Relaxed structures from a DFT study of Ru(cyclo[CCHCHCHCHCH])(chd) adsorbed on Ru(0001)

They can include metastable forms and reference structures, such as a clean host or a free molecule. Learned potentials proposed many of the starting structures, and made any amorphous part.

A slab (C12H13Ru101), relaxed in rev-vdW-DF2 with the first 50 atoms held:
126
Lattice="13.5531 0 0 -6.7765 11.7373 0 0 0 25" pbc="T T F"
Ru 0 1.565 6
Ru 2.711 1.565 6
Ru 5.421 1.565 6
Ru 8.132 1.565 6
Ru 10.842 1.565 6
Ru -1.355 3.912 6
Ru 1.355 3.912 6
Ru 4.066 3.912 6
Ru 6.777 3.912 6
Ru 9.487 3.912 6
Ru -2.711 6.26 6
Ru 0 6.26 6
Ru 2.711 6.26 6
Ru 5.421 6.26 6
Ru 8.132 6.26 6
Ru -4.066 8.607 6
Ru -1.355 8.607 6
Ru 1.355 8.607 6
Ru 4.066 8.607 6
Ru 6.776 8.607 6
Ru -5.421 10.955 6
Ru -2.711 10.955 6
Ru 0 10.955 6
Ru 2.711 10.955 6
Ru 5.421 10.955 6
Ru 1.355 0.782 8.138
Ru 4.066 0.782 8.138
Ru 6.777 0.782 8.138
Ru 9.487 0.782 8.138
Ru 12.198 0.782 8.138
Ru 0 3.13 8.138
Ru 2.711 3.13 8.138
Ru 5.421 3.13 8.138
Ru 8.132 3.13 8.138
Ru 10.843 3.13 8.138
Ru -1.355 5.477 8.138
Ru 1.355 5.477 8.138
Ru 4.066 5.477 8.138
Ru 6.777 5.477 8.138
Ru 9.487 5.477 8.138
Ru -2.711 7.825 8.138
Ru 0 7.825 8.138
Ru 2.711 7.825 8.138
Ru 5.421 7.825 8.138
Ru 8.132 7.825 8.138
Ru -4.066 10.172 8.138
Ru -1.355 10.172 8.138
Ru 1.355 10.172 8.138
Ru 4.066 10.172 8.138
Ru 6.777 10.172 8.138
Ru 1.354 3.899 10.242
Ru 2.722 6.269 10.241
Ru -0.003 1.563 10.273
Ru 2.716 1.554 10.269
Ru 5.421 1.573 10.277
Ru 8.132 1.565 10.276
Ru 10.838 1.562 10.275
Ru -1.353 3.914 10.276
Ru 4.073 3.908 10.27
Ru 6.769 3.909 10.277
Ru 9.488 3.914 10.28
Ru -2.707 6.261 10.278
Ru -0.013 6.268 10.258
Ru 5.433 6.26 10.268
Ru 8.14 6.26 10.285
Ru -4.064 8.606 10.277
Ru -1.356 8.605 10.272
Ru 1.355 8.603 10.279
Ru 4.065 8.61 10.273
Ru 6.778 8.61 10.278
Ru -2.707 10.949 10.284
Ru -5.423 10.951 10.278
Ru -0.001 10.953 10.28
Ru 2.711 10.959 10.275
Ru 5.417 10.957 10.276
Ru 1.337 0.742 12.328
Ru 4.06 0.732 12.334
Ru 6.782 0.777 12.341
Ru 9.484 0.783 12.347
Ru 12.197 0.781 12.34
Ru -0.039 3.115 12.335
Ru 8.14 3.127 12.342
Ru 10.834 3.13 12.339
Ru 1.391 5.451 12.317
Ru 6.816 5.507 12.334
Ru 9.503 5.473 12.346
Ru -2.716 7.831 12.345
Ru 8.134 7.82 12.343
Ru 2.699 7.864 12.338
Ru 5.446 7.859 12.328
Ru -4.061 10.173 12.342
Ru -1.343 10.161 12.342
Ru 1.35 10.179 12.339
Ru 4.066 10.171 12.34
Ru 6.772 10.174 12.341
Ru 2.685 3.073 12.392
Ru 5.408 3.138 12.421
Ru -1.357 5.451 12.393
Ru 4.102 5.527 12.391
Ru 0.019 7.84 12.398
C 2.08 5.048 14.312
Ru 0.252 6.11 14.438
C 2.151 3.587 14.493
C 4.677 3.563 14.521
C 3.375 5.729 14.489
C 3.391 2.879 14.561
C 4.614 5.019 14.56
H 1.239 3.062 14.798
H 3.364 6.781 14.794
H 3.376 1.841 14.906
H 5.5 5.558 14.909
H 5.509 3.088 15.055
H -2.183 8.389 15.074
H -3.104 6.267 15.17
H -1.635 4.321 15.645
H 0.231 8.758 15.588
C -1.281 5.341 15.82
C -0.248 7.796 15.788
C -1.758 7.819 15.92
C -2.354 6.398 15.969
C -0.036 5.497 16.501
C 0.514 6.813 16.486
H 1.53 6.998 16.841
H -2.021 8.387 16.832
H 0.545 4.654 16.879
H -2.883 6.227 16.925

A slab (C12H13Ru101), relaxed in rev-vdW-DF2 with the first 50 atoms held:
126
Lattice="13.5531 0 0 -6.7765 11.7373 0 0 0 25" pbc="T T F"
Ru 0 1.565 6
Ru 2.711 1.565 6
Ru 5.421 1.565 6
Ru 8.132 1.565 6
Ru 10.842 1.565 6
Ru -1.355 3.912 6
Ru 1.355 3.912 6
Ru 4.066 3.912 6
Ru 6.777 3.912 6
Ru 9.487 3.912 6
Ru -2.711 6.26 6
Ru 0 6.26 6
Ru 2.711 6.26 6
Ru 5.421 6.26 6
Ru 8.132 6.26 6
Ru -4.066 8.607 6
Ru -1.355 8.607 6
Ru 1.355 8.607 6
Ru 4.066 8.607 6
Ru 6.776 8.607 6
Ru -5.421 10.955 6
Ru -2.711 10.955 6
Ru 0 10.955 6
Ru 2.711 10.955 6
Ru 5.421 10.955 6
Ru 1.355 0.782 8.138
Ru 4.066 0.782 8.138
Ru 6.777 0.782 8.138
Ru 9.487 0.782 8.138
Ru 12.198 0.782 8.138
Ru 0 3.13 8.138
Ru 2.711 3.13 8.138
Ru 5.421 3.13 8.138
Ru 8.132 3.13 8.138
Ru 10.843 3.13 8.138
Ru -1.355 5.477 8.138
Ru 1.355 5.477 8.138
Ru 4.066 5.477 8.138
Ru 6.777 5.477 8.138
Ru 9.487 5.477 8.138
Ru -2.711 7.825 8.138
Ru 0 7.825 8.138
Ru 2.711 7.825 8.138
Ru 5.421 7.825 8.138
Ru 8.132 7.825 8.138
Ru -4.066 10.172 8.138
Ru -1.355 10.172 8.138
Ru 1.355 10.172 8.138
Ru 4.066 10.172 8.138
Ru 6.777 10.172 8.138
Ru 8.133 6.247 10.25
Ru -4.048 8.615 10.247
Ru 6.759 8.615 10.236
Ru 0.005 1.561 10.277
Ru 2.703 1.561 10.277
Ru 5.425 1.571 10.284
Ru 8.132 1.566 10.275
Ru 10.838 1.572 10.284
Ru -1.355 3.913 10.278
Ru 1.354 3.913 10.275
Ru 4.065 3.912 10.278
Ru 6.778 3.921 10.283
Ru 9.485 3.923 10.279
Ru -2.715 6.257 10.284
Ru 0.004 6.258 10.276
Ru 2.708 6.257 10.276
Ru 5.424 6.259 10.279
Ru -1.352 8.609 10.27
Ru 1.355 8.603 10.276
Ru 4.063 8.608 10.275
Ru -5.421 10.964 10.268
Ru -2.703 10.966 10.267
Ru 0.004 10.954 10.276
Ru 2.705 10.955 10.276
Ru 5.413 10.967 10.266
Ru 4.114 0.801 12.332
Ru 6.774 0.786 12.344
Ru 9.489 0.788 12.342
Ru 12.15 0.801 12.333
Ru 0.001 3.136 12.343
Ru 2.711 3.136 12.342
Ru 5.423 3.14 12.343
Ru 8.131 3.108 12.338
Ru 10.841 3.139 12.342
Ru -1.351 5.465 12.344
Ru 1.358 5.475 12.347
Ru 4.063 5.463 12.341
Ru -2.673 7.802 12.336
Ru 0 7.824 12.341
Ru 2.712 7.822 12.341
Ru 5.389 7.803 12.334
Ru 8.136 7.857 12.294
Ru -1.312 10.172 12.328
Ru 1.357 10.165 12.342
Ru 4.021 10.175 12.329
Ru 1.359 0.764 12.418
Ru 6.763 5.493 12.402
Ru 9.51 5.486 12.411
Ru -4.004 10.174 12.391
Ru 6.715 10.171 12.383
C 8.089 8.688 14.297
Ru 8.083 6.568 14.453
C -4.216 9.45 14.481
C 6.872 9.498 14.481
C -5.406 11.679 14.524
C -4.19 10.878 14.562
C 6.902 10.927 14.552
H -3.318 8.9 14.785
H 5.956 8.985 14.793
H -3.273 11.359 14.916
H 6 11.446 14.892
H 9.372 4.009 15.018
H 1.387 0.901 15.055
H 6.885 4.075 15.271
C 8.929 4.835 15.583
C 7.518 4.853 15.702
H -2.741 5.661 16.169
C 6.943 6.043 16.249
H 5.861 6.192 16.242
C 9.827 5.467 16.621
C 7.854 7.061 16.619
H 7.434 8.037 16.879
H -3.671 7.624 17
C 9.22 6.765 17.196
H 9.997 4.728 17.425
H 9.134 6.701 18.297

A slab (C12H13Ru101), relaxed in rev-vdW-DF2 with the first 50 atoms held:
126
Lattice="13.5531 0 0 -6.7765 11.7373 0 0 0 25" pbc="T T F"
Ru 0 1.565 6
Ru 2.711 1.565 6
Ru 5.421 1.565 6
Ru 8.132 1.565 6
Ru 10.842 1.565 6
Ru -1.355 3.912 6
Ru 1.355 3.912 6
Ru 4.066 3.912 6
Ru 6.777 3.912 6
Ru 9.487 3.912 6
Ru -2.711 6.26 6
Ru 0 6.26 6
Ru 2.711 6.26 6
Ru 5.421 6.26 6
Ru 8.132 6.26 6
Ru -4.066 8.607 6
Ru -1.355 8.607 6
Ru 1.355 8.607 6
Ru 4.066 8.607 6
Ru 6.776 8.607 6
Ru -5.421 10.955 6
Ru -2.711 10.955 6
Ru 0 10.955 6
Ru 2.711 10.955 6
Ru 5.421 10.955 6
Ru 1.355 0.782 8.138
Ru 4.066 0.782 8.138
Ru 6.777 0.782 8.138
Ru 9.487 0.782 8.138
Ru 12.198 0.782 8.138
Ru 0 3.13 8.138
Ru 2.711 3.13 8.138
Ru 5.421 3.13 8.138
Ru 8.132 3.13 8.138
Ru 10.843 3.13 8.138
Ru -1.355 5.477 8.138
Ru 1.355 5.477 8.138
Ru 4.066 5.477 8.138
Ru 6.777 5.477 8.138
Ru 9.487 5.477 8.138
Ru -2.711 7.825 8.138
Ru 0 7.825 8.138
Ru 2.711 7.825 8.138
Ru 5.421 7.825 8.138
Ru 8.132 7.825 8.138
Ru -4.066 10.172 8.138
Ru -1.355 10.172 8.138
Ru 1.355 10.172 8.138
Ru 4.066 10.172 8.138
Ru 6.777 10.172 8.138
Ru 4.057 8.604 10.243
Ru -0.001 1.561 10.268
Ru 2.715 1.571 10.287
Ru 5.421 1.565 10.281
Ru 8.132 1.567 10.279
Ru 10.835 1.565 10.266
Ru -1.36 3.908 10.27
Ru 1.355 3.916 10.278
Ru 4.063 3.918 10.278
Ru 6.781 3.908 10.278
Ru 9.49 3.913 10.276
Ru 5.427 6.249 10.261
Ru -2.712 6.258 10.274
Ru -0.002 6.26 10.273
Ru 2.71 6.251 10.267
Ru 8.135 6.259 10.271
Ru -4.063 8.607 10.276
Ru -1.36 8.606 10.276
Ru 1.345 8.61 10.267
Ru 6.782 8.617 10.274
Ru -5.417 10.961 10.275
Ru -2.711 10.955 10.269
Ru -0.003 10.961 10.283
Ru 2.709 10.959 10.269
Ru 5.419 10.962 10.276
Ru 1.377 0.801 12.35
Ru 4.076 0.778 12.341
Ru 6.782 0.792 12.346
Ru -0.001 3.129 12.341
Ru 2.7 3.125 12.338
Ru 5.425 3.121 12.337
Ru 8.139 3.126 12.344
Ru 10.846 3.125 12.339
Ru 6.824 5.441 12.335
Ru -1.353 5.473 12.34
Ru 1.321 5.457 12.332
Ru 9.482 5.482 12.345
Ru -2.708 7.818 12.345
Ru -0.041 7.828 12.328
Ru 5.469 7.823 12.341
Ru 8.172 7.84 12.328
Ru -4.059 10.164 12.335
Ru -1.358 10.176 12.341
Ru 1.315 10.192 12.328
Ru 9.482 0.768 12.357
Ru 12.178 0.839 12.378
Ru 4.069 5.486 12.412
Ru 2.641 7.848 12.396
Ru 4.094 10.172 12.359
Ru 6.83 10.174 12.381
C 4.522 8.989 14.306
Ru 5.266 11.004 14.414
C 3.729 6.126 14.546
C 5.101 6.526 14.534
C 5.496 7.911 14.478
C 3.117 8.569 14.466
C 2.731 7.192 14.55
H 1.601 0.445 14.682
H 5.862 5.796 14.836
H 6.507 8.148 14.819
H 2.4 9.324 14.802
H 1.737 6.956 14.94
H 3.467 5.171 15.009
H 0.29 2.315 15.091
H 7.714 9.88 15.454
C 1.042 0.344 15.646
H 11.451 1.858 15.554
C 7.085 10.758 15.637
C 12.195 1.073 15.712
C 0.083 1.526 15.835
H 1.831 0.328 16.423
C 5.925 10.575 16.456
C 5.01 11.663 16.468
H 0.228 1.986 16.831
H 5.668 9.616 16.908
H 4.018 11.558 16.913

A slab (C12H13Ru101), relaxed in rev-vdW-DF2 with the first 50 atoms held:
126
Lattice="13.5531 0 0 -6.7765 11.7373 0 0 0 25" pbc="T T F"
Ru 0 1.565 6
Ru 2.711 1.565 6
Ru 5.421 1.565 6
Ru 8.132 1.565 6
Ru 10.842 1.565 6
Ru -1.355 3.912 6
Ru 1.355 3.912 6
Ru 4.066 3.912 6
Ru 6.777 3.912 6
Ru 9.487 3.912 6
Ru -2.711 6.26 6
Ru 0 6.26 6
Ru 2.711 6.26 6
Ru 5.421 6.26 6
Ru 8.132 6.26 6
Ru -4.066 8.607 6
Ru -1.355 8.607 6
Ru 1.355 8.607 6
Ru 4.066 8.607 6
Ru 6.776 8.607 6
Ru -5.421 10.955 6
Ru -2.711 10.955 6
Ru 0 10.955 6
Ru 2.711 10.955 6
Ru 5.421 10.955 6
Ru 1.355 0.782 8.138
Ru 4.066 0.782 8.138
Ru 6.777 0.782 8.138
Ru 9.487 0.782 8.138
Ru 12.198 0.782 8.138
Ru 0 3.13 8.138
Ru 2.711 3.13 8.138
Ru 5.421 3.13 8.138
Ru 8.132 3.13 8.138
Ru 10.843 3.13 8.138
Ru -1.355 5.477 8.138
Ru 1.355 5.477 8.138
Ru 4.066 5.477 8.138
Ru 6.777 5.477 8.138
Ru 9.487 5.477 8.138
Ru -2.711 7.825 8.138
Ru 0 7.825 8.138
Ru 2.711 7.825 8.138
Ru 5.421 7.825 8.138
Ru 8.132 7.825 8.138
Ru -4.066 10.172 8.138
Ru -1.355 10.172 8.138
Ru 1.355 10.172 8.138
Ru 4.066 10.172 8.138
Ru 6.777 10.172 8.138
Ru 8.125 1.554 10.243
Ru 0.003 1.567 10.277
Ru 2.706 1.565 10.276
Ru 5.413 1.569 10.266
Ru 10.843 1.575 10.274
Ru -1.354 3.919 10.284
Ru 1.355 3.915 10.273
Ru 4.063 3.921 10.284
Ru 6.77 3.921 10.264
Ru 9.492 3.916 10.266
Ru -2.712 6.259 10.264
Ru 0.006 6.265 10.283
Ru 2.71 6.261 10.281
Ru 5.422 6.263 10.28
Ru 8.125 6.261 10.269
Ru -4.07 8.608 10.271
Ru -1.355 8.612 10.278
Ru 1.354 8.612 10.273
Ru 4.071 8.604 10.28
Ru 6.779 8.608 10.278
Ru -0.002 10.947 10.264
Ru 2.716 10.944 10.261
Ru -5.423 10.955 10.274
Ru -2.713 10.956 10.273
Ru 5.425 10.955 10.272
Ru 1.358 0.779 12.345
Ru 4.026 0.788 12.328
Ru 12.238 0.801 12.33
Ru 0 3.133 12.343
Ru 2.712 3.133 12.34
Ru 8.165 3.141 12.348
Ru 5.38 3.15 12.328
Ru -1.34 5.503 12.344
Ru 1.359 5.475 12.343
Ru 4.071 5.489 12.348
Ru -2.711 7.825 12.337
Ru -0.013 7.819 12.338
Ru 2.716 7.819 12.336
Ru 5.427 7.822 12.346
Ru 8.136 7.825 12.342
Ru 4.113 10.139 12.338
Ru -4.062 10.171 12.342
Ru -1.388 10.152 12.331
Ru 6.773 10.178 12.345
Ru 6.713 0.805 12.398
Ru 9.53 0.787 12.353
Ru 10.902 3.152 12.379
Ru 6.79 5.461 12.367
Ru 9.478 5.518 12.355
Ru 1.355 10.184 12.4
C 8.516 2.023 14.308
C 9.56 1.007 14.479
C 7.145 1.509 14.478
Ru 9.128 4.062 14.455
C 1.131 10.847 14.531
C 2.48 11.341 14.52
C 6.848 0.113 14.555
H 10.559 1.315 14.794
H 6.381 2.219 14.812
H 3.286 10.655 14.809
H -0.908 11.546 14.938
H 0.938 9.883 15.012
H -2.522 6.008 15.41
H -1.799 3.589 15.513
C 10.376 5.228 15.802
C 10.765 3.849 15.903
H 8.556 6.454 15.887
C 9.002 5.476 16.076
C 8.225 4.311 16.408
H 7.137 4.436 16.417
H 10.491 1.968 16.927
C 10.285 3.037 17.092
H 8.221 2.327 17.221
C 8.782 3.266 17.353
H 10.887 3.325 17.974
H 8.609 3.582 18.398
